Relaxed structures from a DFT study of the aqueous cleavage of the Sc-N bond of Sc(OH)2(H2O)-NHSc(OH)2(H2O) (a cluster model of ScN) by HF with H3O⁺; 3 further explicit waters, its parts already together

They can include metastable forms and fragments. Learned potentials proposed many of the starting structures.

The reactants' complex (1 F, 19 H, 1 N, 10 O and 2 Sc atoms, charge +1, singlet), relaxed in B3LYP-D4 in a continuum of water:
33
pbc="F F F"
O -1.587 2.459 0.269
Sc -0.139 2.023 -1.297
O 1.237 1.048 -2.724
O 1.419 2.292 -0.066
N -0.987 0.007 -1.155
Sc 0.295 -1.421 -0.131
O 1.323 -0.024 1.123
O -1.319 -1.51 1.38
O -0.68 -3.225 -0.943
F -2.065 0.801 2.092
O 1.592 -1.288 -1.629
O 1.345 -2.941 1.127
O -0.623 3.474 -2.505
O 0.155 0.629 3.454
H -1.787 1.802 1.022
H 0.953 0.962 -3.647
H 2.286 2.569 -0.396
H 0.456 1.495 3.768
H -1.923 0.028 -0.74
H 1.478 0.882 0.695
H -1.671 -0.609 1.682
H -0.619 -3.427 -1.891
H -1.583 -3.458 -0.67
H 0.944 0.175 2.024
H -1.596 3.348 0.655
H 2.481 -1.669 -1.648
H 1.465 0.114 -2.397
H 2.171 -2.718 1.586
H 1.422 -3.869 0.854
H -1.442 3.635 -2.993
H -1.154 -2.027 2.183
H -0.728 0.791 3.027
H -1.12 -0.347 -2.109

The products' complex (1 F, 19 H, 1 N, 10 O and 2 Sc atoms, charge +1, singlet), relaxed in B3LYP-D4 in a continuum of water:
33
pbc="F F F"
O 3.011 -0.204 0.784
Sc 1.302 0.102 2.067
O -0.759 0.721 2.472
O 2.076 0.291 3.818
N 1.248 2.056 0.904
Sc 0.36 -0.329 -2.288
O -0.242 -1.761 -0.787
O -1.686 -0.817 -3.094
O 2.253 -0.514 -1.595
F 0.858 -0.292 -4.152
O -0.239 1.422 -1.567
O -2.142 1.134 0.257
O 0.713 -1.758 1.621
O -2.961 -1.257 -0.76
H 2.741 -0.346 -0.217
H -1.339 0.888 1.669
H 2.17 -0.325 4.557
H -2.855 -0.38 -0.315
H 0.771 1.917 -0.004
H -1.214 -1.811 -0.648
H -1.773 -1.496 -3.781
H 2.992 -0.46 -2.217
H -2.723 1.91 0.264
H 0.172 -1.778 0.144
H 3.581 -0.951 1.024
H -2.345 -1.038 -2.389
H -1.274 0.16 3.073
H -1.451 1.307 -0.455
H 0.747 2.804 1.389
H 0.024 -2.176 2.158
H -0.385 2.188 -2.14
H -3.816 -1.619 -0.486
H 2.184 2.413 0.697

An intermediate (1 F, 19 H, 1 N, 10 O and 2 Sc atoms, charge +1, singlet), relaxed in B3LYP-D4 in a continuum of water:
33
pbc="F F F"
O 1.038 2.036 3.128
Sc -0.034 0.781 1.58
O -0.631 2.547 0.793
O -0.778 -0.295 3.085
N -1.268 -0.194 0.038
Sc -0.729 0.074 -2.042
O -0.028 -1.986 -2.041
O 1.397 0.518 -1.673
O -1.059 2.186 -1.685
F -2.412 -0.274 -2.896
O 0.011 0.457 -4.133
O 1.126 -2.551 0.229
O 1.702 0.039 0.834
O -0.744 -2.86 2.259
H 1.554 2.804 2.834
H -0.465 3.432 1.146
H -0.695 -0.11 4.03
H -0.453 -3.438 2.979
H -1.34 -1.19 0.26
H 0.408 -2.282 -1.171
H 1.653 0.368 -0.699
H -1.908 2.568 -1.957
H 2.556 0.195 1.262
H -0.665 -2.676 -2.283
H 1.575 1.599 3.808
H 0.95 0.388 -4.369
H -0.49 0.17 -4.913
H 1.432 -1.636 0.465
H 0.457 -2.751 0.928
H -0.91 2.443 -0.693
H 1.723 1.397 -1.916
H -0.759 -1.94 2.649
H -2.214 0.182 0.164
